Relaxed structures from a DFT study of one Mo atom on free-standing pristine monolayer 1H-TaS2

They can include metastable forms and reference structures, such as a clean host or a free molecule. Learned potentials proposed many of the starting structures, and made any amorphous part.

A slab (1 Mo, 32 S and 16 Ta atoms, net moment 2 μB), relaxed in rev-vdW-DF2:
49
Lattice="13.3021 0 0 -6.6511 11.52 0 0 0 17" pbc="T T F"
S 6.645 3.843 6.592
S 4.973 0.935 6.662
S 8.315 0.933 6.653
S -0.006 3.821 6.724
S 3.299 3.845 6.662
S 10 3.852 6.653
S -1.664 6.711 6.712
S 1.668 6.717 6.731
S 4.97 6.741 6.662
S 8.328 6.746 6.661
S -3.342 9.61 6.716
S 0.007 9.606 6.712
S 3.339 9.614 6.725
S 1.627 0.94 6.774
S 11.666 0.945 6.774
S 6.65 9.64 6.774
Ta 3.368 1.946 8.227
Ta 6.646 1.968 8.186
Ta 9.907 1.96 8.217
Ta 5.024 4.779 8.193
Ta 8.269 4.78 8.186
Ta 6.65 7.629 8.226
Ta 0.006 1.947 8.339
Ta -1.657 4.779 8.269
Ta 1.66 4.769 8.274
Ta -3.33 7.701 8.266
Ta -0.02 7.691 8.281
Ta 3.351 7.698 8.275
Ta -4.94 10.532 8.347
Ta 4.969 10.543 8.338
Ta -1.683 10.553 8.267
Ta 1.684 10.567 8.269
S 5.041 0.974 9.783
S 8.25 0.98 9.786
S 6.651 3.84 9.781
S 3.367 3.874 9.795
S 9.927 3.885 9.786
S -1.672 6.706 9.829
S 1.671 6.715 9.818
S 4.979 6.666 9.795
S 8.329 6.667 9.782
S 0.008 9.614 9.829
S 1.902 1.072 9.945
S 11.367 1.119 9.928
S -0.005 3.869 9.88
S 6.675 9.335 9.945
S -3.289 9.579 9.885
S 3.299 9.59 9.88
Mo 13.259 0.023 10.408

A slab (1 Mo, 32 S and 16 Ta atoms, net moment 2 μB), relaxed in rev-vdW-DF2:
49
Lattice="13.3021 0 0 -6.6511 11.52 0 0 0 17" pbc="T T F"
S 9.936 3.862 6.592
S 8.264 0.954 6.661
S 11.607 0.953 6.653
S 3.286 3.841 6.725
S -0.011 3.871 6.653
S 6.589 3.864 6.662
S 1.628 6.731 6.712
S 4.958 6.737 6.731
S -1.682 6.765 6.661
S 8.261 6.76 6.662
S -0.051 9.629 6.715
S 3.299 9.626 6.712
S 6.631 9.634 6.725
S 1.655 0.965 6.774
S 4.918 0.959 6.775
S -3.36 9.66 6.774
Ta -0.103 1.979 8.217
Ta 6.66 1.965 8.228
Ta 9.937 1.989 8.187
Ta -1.742 4.799 8.186
Ta 8.315 4.798 8.193
Ta -3.36 7.647 8.226
Ta 3.298 1.966 8.34
Ta 1.633 4.798 8.269
Ta 4.952 4.79 8.275
Ta -0.038 7.721 8.266
Ta 3.272 7.712 8.28
Ta 6.642 7.718 8.275
Ta -5.041 10.562 8.339
Ta -1.648 10.551 8.348
Ta 1.608 10.572 8.266
Ta 4.976 10.587 8.269
S 8.333 0.993 9.783
S 11.542 1 9.786
S -0.084 3.905 9.786
S 6.659 3.894 9.795
S 9.942 3.86 9.781
S -1.682 6.686 9.782
S 1.62 6.726 9.828
S 4.961 6.736 9.819
S 8.27 6.686 9.794
S 3.299 9.635 9.829
S 1.356 1.139 9.93
S 5.193 1.091 9.947
S 3.287 3.889 9.881
S -3.335 9.353 9.945
S 0.003 9.598 9.886
S 6.591 9.61 9.88
Mo 3.248 0.041 10.408

A slab (1 Mo, 32 S and 16 Ta atoms, net moment 2 μB), relaxed in rev-vdW-DF2:
49
Lattice="13.3021 0 0 -6.6511 11.52 0 0 0 17" pbc="T T F"
S 11.646 1.303 6.791
S 3.046 9.446 6.796
S 6.973 9.429 6.756
S 3.345 3.841 6.938
S 1.684 0.966 6.954
S 4.987 0.979 6.956
S 8.309 0.978 6.953
S 6.646 3.85 6.962
S 0.029 3.885 6.991
S 9.959 3.878 6.972
S -1.657 6.731 6.993
S 1.651 6.692 6.987
S 5.006 6.722 6.953
S 8.335 6.689 6.981
S -3.274 9.613 6.985
S -0.033 9.613 6.971
Ta 5.02 10.558 7.299
Ta 0.063 1.941 8.526
Ta 6.62 1.944 8.536
Ta 3.358 1.966 8.536
Ta 9.939 1.965 8.523
Ta -1.666 4.792 8.542
Ta 1.741 4.77 8.544
Ta 4.972 4.772 8.536
Ta 8.278 4.775 8.544
Ta 3.348 7.631 8.525
Ta -3.332 7.69 8.543
Ta 0.021 7.701 8.542
Ta 6.675 7.661 8.527
Ta -4.948 10.573 8.526
Ta -1.645 10.629 8.543
Ta 1.61 10.595 8.522
Mo 5.026 10.553 9.736
S 1.679 0.963 10.103
S 4.988 0.983 10.12
S 8.314 0.974 10.098
S 3.349 3.839 10.139
S 6.643 3.847 10.114
S 0.023 3.872 10.089
S 9.967 3.863 10.106
S -1.656 6.731 10.093
S 1.658 6.704 10.092
S 5.005 6.726 10.103
S 8.328 6.7 10.101
S -3.287 9.615 10.096
S -0.016 9.613 10.105
S 11.644 1.26 10.199
S 6.944 9.447 10.244
S 3.078 9.47 10.193

A slab (1 Mo, 32 S and 16 Ta atoms, net moment 2 μB), relaxed in rev-vdW-DF2:
49
Lattice="13.3021 0 0 -6.6511 11.52 0 0 0 17" pbc="T T F"
S 3.381 8.775 6.155
S 5.248 6.636 7.249
S 1.489 6.649 7.265
S 11.62 0.952 7.412
S 0.004 3.806 7.435
S 3.378 3.804 7.363
S 1.72 0.984 7.475
S 5.044 0.977 7.497
S 6.741 3.809 7.467
S 10.008 3.775 7.49
S -1.652 6.719 7.466
S 8.397 6.721 7.454
S 6.713 9.677 7.506
Ta 3.331 10.61 7.47
S 8.371 0.929 7.564
S -3.269 9.626 7.568
S 0.097 9.661 7.627
Ta 3.378 7.563 8.471
Ta 1.744 4.786 8.9
Ta 5.007 4.809 8.919
Ta 0.045 1.907 9.029
Ta 3.373 1.946 9.026
Ta -1.65 4.777 9.021
Ta 8.404 4.803 9.04
Ta 0.006 7.676 9.008
Ta 6.715 7.733 8.957
Ta 10.072 1.938 9.138
Ta 6.646 1.959 9.098
Ta -3.291 7.652 9.071
Ta -4.949 10.64 9.109
Ta -1.634 10.661 9.135
Mo 5.329 10.799 9.194
Ta 1.385 10.823 9.484
S 3.38 9.58 9.783
S 4.934 6.823 10.341
S 1.822 6.8 10.35
S 0.091 3.897 10.529
S 3.363 3.926 10.53
S 1.727 1.056 10.631
S 6.646 3.94 10.568
S 10.031 3.876 10.644
S -1.6 6.704 10.596
S 8.305 6.745 10.587
S -3.299 9.605 10.634
S 4.984 1.055 10.676
S 11.752 1.062 10.732
S 6.761 9.545 10.655
S 8.344 1.18 10.845
S -0.104 9.49 10.774

A slab (1 Mo, 32 S and 16 Ta atoms, net moment 2 μB), relaxed in rev-vdW-DF2:
49
Lattice="13.3021 0 0 -6.6511 11.52 0 0 0 17" pbc="T T F"
S 6.047 9.033 6.373
S 11.943 0.871 6.86
S 8.401 6.696 6.893
S 8.309 0.972 7.041
S 10.009 3.777 6.991
S 4.805 6.507 6.972
S -1.702 6.731 7.043
S 3.092 9.558 6.97
S 0.048 3.81 7.106
S 6.658 3.796 7.058
S 1.573 6.678 7.081
S -0.137 9.628 7.115
S 4.987 0.984 7.188
S 3.33 3.795 7.186
S 1.839 1.161 7.328
S -3.616 9.76 7.29
Mo -6.061 10.723 7.336
Ta 6.606 7.576 8.264
Ta 4.756 10.557 8.43
Ta 10.074 1.833 8.538
Ta 8.325 4.787 8.528
Ta -1.677 4.772 8.573
Ta 3.287 7.647 8.576
Ta -3.351 7.683 8.602
Ta -0.057 7.696 8.636
Ta 1.588 10.605 8.625
Ta -0.024 1.949 8.728
Ta 6.677 1.915 8.676
Ta 1.662 4.791 8.699
Ta 5.029 4.759 8.67
Ta -1.664 10.655 8.787
Ta 3.514 2.01 8.897
Ta -4.512 10.97 9.393
S 6.702 9.646 9.524
S 8.236 6.785 10.033
S 9.974 3.79 10.094
S 5.044 6.792 10.066
S 3.311 9.555 10.129
S 11.631 0.839 10.159
S 8.421 0.993 10.17
S -0.05 3.89 10.228
S 6.767 3.881 10.193
S -1.703 6.673 10.158
S 1.636 6.766 10.188
S 0.03 9.586 10.239
S 3.373 4.001 10.333
S 5.155 0.999 10.401
S -3.159 9.396 10.485
S 1.657 1.333 10.627

A slab (1 Mo, 32 S and 16 Ta atoms, net moment 2 μB), relaxed in rev-vdW-DF2:
49
Lattice="13.3021 0 0 -6.6511 11.52 0 0 0 17" pbc="T T F"
S 11.603 0.94 6.339
S 1.714 0.996 6.292
S -0.025 3.891 6.316
S -1.687 6.703 6.34
S -3.299 9.559 6.313
S 6.615 9.585 6.325
S 8.28 0.96 6.373
S 6.592 3.815 6.398
S 9.947 3.829 6.358
S 1.654 6.711 6.427
S 4.971 6.692 6.37
S 8.285 6.71 6.368
S -0.008 9.601 6.42
S 3.297 9.583 6.383
S 4.886 0.992 6.533
S 3.302 3.735 6.521
Ta 0.015 1.913 7.788
Ta -4.992 10.582 7.781
Ta 9.945 1.929 7.92
Ta -1.673 4.805 7.913
Ta 8.293 4.783 7.93
Ta -3.308 7.675 7.912
Ta 6.625 7.664 7.919
Ta 4.982 10.545 7.912
Ta 6.657 1.921 7.979
Ta 1.615 4.737 7.977
Ta 4.975 4.801 7.979
Ta -0.061 7.66 7.951
Ta 3.356 7.67 7.954
Ta -1.729 10.533 7.978
Ta 1.676 10.589 7.951
Ta 3.128 1.808 8.197
S 8.33 0.963 9.526
S 11.65 0.968 9.524
S -0.044 3.786 9.473
S 6.64 3.843 9.53
S 9.96 3.837 9.483
S -1.703 6.696 9.518
S 1.645 6.732 9.496
S 4.998 6.731 9.529
S 8.297 6.717 9.47
S -3.402 9.602 9.471
S 0.007 9.586 9.502
S 3.344 9.611 9.503
S 6.665 9.601 9.528
S 5.06 0.91 9.561
S 3.313 3.928 9.568
Mo 0.68 0.39 9.842
S 2.408 1.401 10.708

A slab (1 Mo, 32 S and 16 Ta atoms, net moment 2 μB), relaxed in rev-vdW-DF2:
49
Lattice="13.3021 0 0 -6.6511 11.52 0 0 0 17" pbc="T T F"
S 11.476 0.899 6.231
S 6.512 9.492 6.229
S 0.035 3.999 6.307
S -3.169 9.552 6.301
S 9.867 3.822 6.365
S 8.246 6.644 6.362
S -1.654 6.724 6.366
S 1.685 6.707 6.43
S -0.004 9.631 6.431
S 3.284 9.577 6.385
S 8.222 0.97 6.483
S 6.572 3.797 6.517
S 4.946 6.641 6.477
S 4.868 1.012 6.692
S 3.31 3.716 6.694
S 1.699 0.98 7.155
Ta -0.375 2.071 7.68
Ta -5.043 10.158 7.673
Ta -1.758 4.788 7.888
Ta -3.384 7.609 7.89
Ta 4.954 10.542 7.9
Ta 9.956 1.949 7.959
Ta 1.641 4.841 8.044
Ta 8.297 4.802 8.003
Ta 6.658 7.643 7.957
Ta 0.031 7.695 7.951
Ta 3.326 7.715 8.003
Ta -1.637 10.521 8.042
Ta 1.698 10.542 8.002
Ta 6.654 1.944 8.13
Ta 5.007 4.802 8.13
Ta 3.39 1.959 8.556
Mo 0.813 0.466 9.437
S 11.713 0.911 9.544
S -0.06 3.833 9.45
S 9.969 3.833 9.536
S -1.678 6.71 9.455
S 8.304 6.727 9.538
S -3.362 9.558 9.451
S 3.369 9.626 9.548
S 6.644 9.688 9.539
S 8.38 0.941 9.586
S 1.643 6.768 9.573
S 5.002 6.793 9.59
S 0.029 9.567 9.57
S 6.685 3.863 9.666
S 5.162 0.808 9.769
S 3.279 4.072 9.768
S 2.355 1.366 10.771

A slab (1 Mo, 32 S and 16 Ta atoms, net moment 2 μB), relaxed in rev-vdW-DF2:
49
Lattice="13.3021 0 0 -6.6511 11.52 0 0 0 17" pbc="T T F"
S 0 4.065 6.823
S -3.134 9.488 6.826
S 3.13 9.489 6.822
S 1.629 0.937 6.934
S 11.671 0.944 6.932
S 4.981 0.983 6.923
S 8.313 0.984 6.924
S 3.341 3.83 6.922
S 6.651 3.839 6.948
S 9.956 3.826 6.925
S -1.644 6.731 6.91
S 1.64 6.733 6.912
S 5.007 6.714 6.921
S 8.292 6.712 6.92
S -0.001 9.578 6.909
S 6.653 9.642 6.933
Mo 13.296 0.003 8.5
Ta 3.264 1.895 8.501
Ta 6.638 1.906 8.502
Ta 10.029 1.886 8.499
Ta 0.01 2.474 8.5
Ta 4.974 4.808 8.499
Ta 8.319 4.818 8.501
Ta -1.78 4.856 8.499
Ta 1.775 4.857 8.502
Ta -3.334 7.551 8.5
Ta 3.334 7.555 8.499
Ta -0.003 7.681 8.5
Ta 6.649 7.747 8.499
Ta -4.517 10.282 8.5
Ta 4.509 10.283 8.5
Ta -1.557 10.631 8.499
Ta 1.552 10.632 8.499
S 1.629 0.936 10.067
S 11.671 0.944 10.067
S 4.981 0.982 10.079
S 8.314 0.983 10.075
S 3.342 3.83 10.079
S 6.65 3.84 10.053
S 9.958 3.825 10.075
S -1.644 6.73 10.09
S 1.641 6.734 10.089
S 5.007 6.714 10.077
S 8.291 6.712 10.08
S -0.001 9.579 10.09
S 6.652 9.641 10.066
S -0.001 4.064 10.178
S -3.133 9.488 10.174
S 3.13 9.489 10.177

A slab (1 Mo, 32 S and 16 Ta atoms, net moment 2 μB), relaxed in rev-vdW-DF2:
49
Lattice="13.3021 0 0 -6.6511 11.52 0 0 0 17" pbc="T T F"
S 8.342 1.177 6.152
S -0.107 9.482 6.225
S 4.981 1.048 6.326
S 11.748 1.053 6.269
S 6.757 9.539 6.347
S 1.722 1.049 6.374
S 6.643 3.935 6.432
S 10.027 3.869 6.357
S -1.604 6.696 6.407
S 8.302 6.738 6.413
S -3.301 9.6 6.367
S 0.087 3.89 6.474
S 3.359 3.92 6.473
S 1.818 6.794 6.653
S 4.93 6.817 6.661
S 3.376 9.573 7.218
Ta 1.38 10.818 7.51
Mo 5.326 10.791 7.81
Ta 10.07 1.931 7.863
Ta 6.643 1.956 7.903
Ta -3.296 7.646 7.931
Ta -4.953 10.632 7.893
Ta -1.636 10.655 7.867
Ta 0.038 1.899 7.974
Ta 3.372 1.941 7.975
Ta -1.654 4.768 7.981
Ta 8.401 4.797 7.962
Ta 0.002 7.669 7.995
Ta 6.714 7.727 8.044
Ta 1.737 4.779 8.102
Ta 5.007 4.803 8.082
Ta 3.374 7.558 8.533
S 8.366 0.922 9.434
S -3.27 9.62 9.434
S 0.099 9.655 9.373
S 1.717 0.978 9.525
S 5.042 0.97 9.503
S 6.738 3.803 9.535
S 10.004 3.767 9.512
S -1.656 6.711 9.535
S 8.394 6.714 9.548
S 6.711 9.671 9.496
Ta 3.323 10.602 9.53
S 11.612 0.943 9.592
S 0.001 3.8 9.568
S 3.375 3.799 9.637
S 1.486 6.642 9.739
S 5.246 6.63 9.752
S 3.38 8.769 10.848

A slab (1 Mo, 32 S and 16 Ta atoms), relaxed in rev-vdW-DF2:
49
Lattice="13.3021 0 0 -6.6511 11.52 0 0 0 17" pbc="T T F"
S 1.672 0.954 6.321
S 4.99 0.971 6.324
S 8.31 0.966 6.317
S 11.618 0.953 6.333
S 3.328 3.837 6.301
S 9.971 3.844 6.306
S -0.004 3.862 6.333
S 6.641 3.851 6.32
S -1.67 6.72 6.317
S 1.668 6.725 6.319
S 4.99 6.719 6.298
S 8.299 6.723 6.321
S -3.334 9.593 6.324
S 3.324 9.593 6.319
S 6.655 9.599 6.3
S -0.004 9.602 6.354
Ta 0.002 1.919 7.83
Ta 3.326 1.949 7.878
Ta 6.665 1.948 7.885
Ta 9.957 1.958 7.881
Ta -1.705 4.798 7.881
Ta 1.706 4.795 7.875
Ta 4.988 4.827 7.883
Ta 8.301 4.807 7.885
Ta 0 7.638 7.889
Ta -3.342 7.655 7.885
Ta 3.358 7.662 7.882
Ta 6.627 7.667 7.883
Ta -5.013 10.544 7.878
Ta 5.014 10.524 7.875
Ta -1.699 10.581 7.891
Ta 1.699 10.581 7.889
S 4.997 0.977 9.447
S 1.676 6.726 9.447
S -3.336 9.585 9.447
S -0.003 9.601 9.43
S 3.327 9.586 9.447
S 1.697 0.94 9.477
S 11.602 0.938 9.467
S 8.303 0.971 9.455
S 3.333 3.841 9.459
S 9.968 3.846 9.463
S 0.001 3.883 9.466
S 6.64 3.856 9.451
S -1.678 6.724 9.455
S 4.993 6.717 9.469
S 8.294 6.722 9.45
S 6.654 9.593 9.459
Mo -0.007 1.924 10.702

A slab (1 Mo, 32 S and 16 Ta atoms, net moment 2 μB), relaxed in rev-vdW-DF2:
49
Lattice="13.3021 0 0 -6.6511 11.52 0 0 0 17" pbc="T T F"
S 6.653 8.798 6.229
S 4.772 6.645 7.232
S 8.54 6.646 7.23
S 6.655 3.8 7.334
S 3.277 3.792 7.411
S 10.032 3.793 7.414
S -1.612 6.712 7.43
S 1.617 6.713 7.426
S 1.592 0.924 7.462
S 11.727 0.921 7.454
S 4.985 0.966 7.461
S 8.323 0.972 7.464
S 0.007 3.79 7.453
S 0.007 9.62 7.544
S 3.308 9.656 7.548
S -3.301 9.654 7.55
Mo 6.664 10.583 7.562
Ta 6.657 7.606 8.444
Ta 5.003 4.783 8.871
Ta 8.301 4.788 8.87
Ta 3.371 1.933 9.044
Ta 6.646 1.935 8.997
Ta 9.95 1.923 9.04
Ta -1.624 4.779 8.997
Ta 1.641 4.783 8.997
Ta 0.011 7.648 9.048
Ta -3.274 7.677 8.958
Ta 3.285 7.679 8.955
Ta 0.004 1.96 9.099
Ta -1.625 10.646 9.11
Ta 1.633 10.65 9.11
Ta -4.66 10.811 9.329
Ta 4.678 10.809 9.316
S 6.659 9.56 9.844
S 5.095 6.797 10.306
S 8.215 6.799 10.309
S 3.38 3.918 10.524
S 6.656 3.93 10.484
S 9.928 3.914 10.516
S 5.028 1.058 10.639
S 8.283 1.065 10.634
S 0.006 3.887 10.614
S -1.683 6.708 10.568
S 1.692 6.708 10.569
S 0.007 9.592 10.633
S -3.199 9.488 10.699
S 3.213 9.491 10.691
S 1.693 1.136 10.772
S 11.617 1.13 10.767

A slab (1 Mo, 32 S and 16 Ta atoms, net moment 2 μB), relaxed in rev-vdW-DF2:
49
Lattice="13.3021 0 0 -6.6511 11.52 0 0 0 17" pbc="T T F"
S -2.655 10.077 6.149
S 4.918 1.238 7.244
S 0.133 9.501 7.253
S 8.308 1.03 7.359
S 3.269 3.926 7.438
S 3.343 9.634 7.424
S 6.675 9.591 7.389
S 1.546 0.991 7.492
S 11.575 1.007 7.466
S -0.068 3.888 7.549
S 6.623 3.944 7.461
S 9.924 3.892 7.487
S 1.646 6.742 7.457
S 5.024 6.787 7.481
Ta -4.197 9.088 7.47
S -1.781 6.806 7.626
S 8.303 6.787 7.576
Ta -1.6 10.674 8.466
Ta 6.623 1.944 8.912
Ta 3.232 1.963 8.948
Ta 1.622 10.638 8.894
Ta 9.915 1.966 9.014
Ta 4.926 4.872 9.028
Ta 0.002 7.704 9.001
Ta 3.336 7.715 9.008
Ta 4.987 10.606 9.011
Ta -0.096 1.929 9.094
Ta -1.773 4.797 9.119
Ta 1.655 4.846 9.053
Ta 8.277 4.78 9.096
Ta 6.572 7.767 9.132
Mo -5.369 10.749 9.169
Ta -3.421 7.306 9.508
S -3.349 9.662 9.782
S 4.914 0.877 10.332
S -0.164 9.71 10.349
S 8.215 0.957 10.519
S 3.228 9.665 10.513
S 11.515 0.975 10.611
S 1.643 1.09 10.641
S 3.294 3.838 10.578
S 6.553 3.797 10.562
S -0.031 3.871 10.621
S 1.639 6.788 10.582
S 4.919 6.758 10.631
S 9.896 3.799 10.668
S 6.505 9.663 10.721
S -1.515 6.697 10.778
S 8.085 6.647 10.851

A slab (1 Mo, 32 S and 16 Ta atoms, net moment 2 μB), relaxed in rev-vdW-DF2:
49
Lattice="13.3021 0 0 -6.6511 11.52 0 0 0 17" pbc="T T F"
Mo 13.262 0.015 6.592
S 1.908 1.057 7.055
S 11.363 1.1 7.071
S -0.004 3.853 7.119
S 6.673 9.324 7.053
S -3.289 9.564 7.114
S 3.298 9.574 7.119
S 5.042 0.96 7.217
S 8.249 0.965 7.214
S 6.651 3.826 7.219
S 3.368 3.861 7.205
S 9.928 3.871 7.213
S -1.672 6.692 7.171
S 1.67 6.7 7.18
S 4.979 6.652 7.205
S 8.328 6.653 7.216
S 0.006 9.6 7.171
Ta 0.005 1.929 8.662
Ta -1.657 4.763 8.73
Ta 1.66 4.755 8.725
Ta -3.331 7.686 8.733
Ta -0.018 7.676 8.719
Ta 3.349 7.683 8.725
Ta -4.94 10.517 8.652
Ta -1.684 10.539 8.733
Ta 4.967 10.526 8.66
Ta 1.684 10.55 8.731
Ta 3.371 1.933 8.773
Ta 9.907 1.946 8.783
Ta 6.646 1.955 8.814
Ta 5.024 4.766 8.807
Ta 8.269 4.766 8.813
Ta 6.65 7.616 8.772
S 1.628 0.926 10.225
S 11.665 0.93 10.225
S 6.65 9.627 10.225
S 4.974 0.92 10.339
S 8.315 0.919 10.347
S -0.005 3.806 10.275
S 3.298 3.831 10.338
S 10 3.838 10.347
S -1.665 6.697 10.286
S 1.667 6.702 10.269
S 4.971 6.727 10.337
S 8.328 6.732 10.338
S -3.342 9.595 10.284
S 0.006 9.591 10.287
S 3.339 9.6 10.276
S 6.646 3.829 10.408

A slab (1 Mo, 32 S and 16 Ta atoms, net moment 2 μB), relaxed in rev-vdW-DF2:
49
Lattice="13.3021 0 0 -6.6511 11.52 0 0 0 17" pbc="T T F"
S -0.127 9.403 6.208
S 8.409 1.267 6.298
S -3.205 9.448 6.31
S 1.651 1.232 6.358
S 5.011 1.12 6.452
S 0.01 3.913 6.638
S 10.013 3.941 6.622
S -1.654 6.646 6.579
S 3.382 3.968 6.672
S 6.642 3.973 6.668
S 1.835 6.773 6.809
S 8.192 6.79 6.791
S 4.989 6.846 7.004
S 6.712 9.558 7.127
S 11.66 0.495 7.193
S 3.273 9.542 7.261
Ta 1.278 10.801 7.419
Ta -4.636 10.819 7.614
Ta -1.639 10.668 7.901
Ta 3.343 1.967 8.094
Ta 6.692 1.963 8.078
Ta -0.022 7.618 8.105
Ta -3.277 7.658 8.126
Ta -0.02 2.089 8.2
Ta 10.066 2.128 8.165
Ta -1.639 4.812 8.249
Ta 1.697 4.772 8.273
Ta 5.002 4.785 8.349
Ta 8.318 4.793 8.265
Ta 6.664 7.64 8.619
Ta 3.332 7.567 8.704
Mo 6.367 10.731 9.14
Ta 3.64 10.73 9.296
S 0.084 9.675 9.377
S 8.425 0.756 9.483
S -3.316 9.685 9.462
S 1.585 0.791 9.607
S 5.014 0.926 9.587
S -1.643 6.787 9.747
S 3.316 3.737 9.817
S 6.712 3.734 9.801
S 9.987 3.842 9.836
S 0.026 3.853 9.835
S 1.478 6.665 9.908
S 8.499 6.706 9.884
S 11.688 1.117 10.087
S 5.032 6.535 10.115
S 6.703 9.172 10.662
S 3.269 9.1 10.792

A slab (32 S and 16 Ta atoms), relaxed in rev-vdW-DF2:
48
Lattice="13.3021 0 0 -6.6511 11.52 0 0 0 17" pbc="T T F"
S 5.004 0.958 6.933
S 8.331 0.963 6.934
S 11.641 0.968 6.942
S 6.672 3.848 6.933
S -0.001 3.854 6.933
S 3.326 3.853 6.947
S 9.99 3.85 6.922
S -1.653 6.728 6.918
S 1.662 6.734 6.933
S 8.33 6.728 6.927
S -3.313 9.602 6.927
S 0.01 9.603 6.922
S 3.331 9.615 6.942
S 6.652 9.613 6.948
S 1.664 0.969 6.95
S 4.993 6.735 6.95
Ta 0 1.946 8.501
Ta 3.364 1.915 8.5
Ta 6.664 1.926 8.499
Ta 9.973 1.957 8.5
Ta -1.668 4.829 8.5
Ta 1.657 4.817 8.501
Ta 5.023 4.789 8.5
Ta 8.345 4.813 8.501
Ta -3.3 7.679 8.501
Ta -0.016 7.689 8.5
Ta 3.315 7.687 8.501
Ta 6.695 7.672 8.501
Ta -4.948 10.546 8.501
Ta -1.647 10.547 8.5
Ta 1.64 10.565 8.5
Ta 4.993 10.571 8.505
S 1.664 0.969 10.051
S 5.005 0.958 10.066
S 8.331 0.963 10.065
S 11.641 0.972 10.063
S 6.673 3.847 10.066
S 9.99 3.849 10.078
S -0.001 3.853 10.068
S 3.326 3.853 10.053
S -1.653 6.728 10.082
S 1.662 6.734 10.068
S 4.993 6.734 10.051
S 8.33 6.728 10.075
S -3.313 9.602 10.075
S 0.01 9.604 10.078
S 3.328 9.613 10.063
S 6.655 9.611 10.06
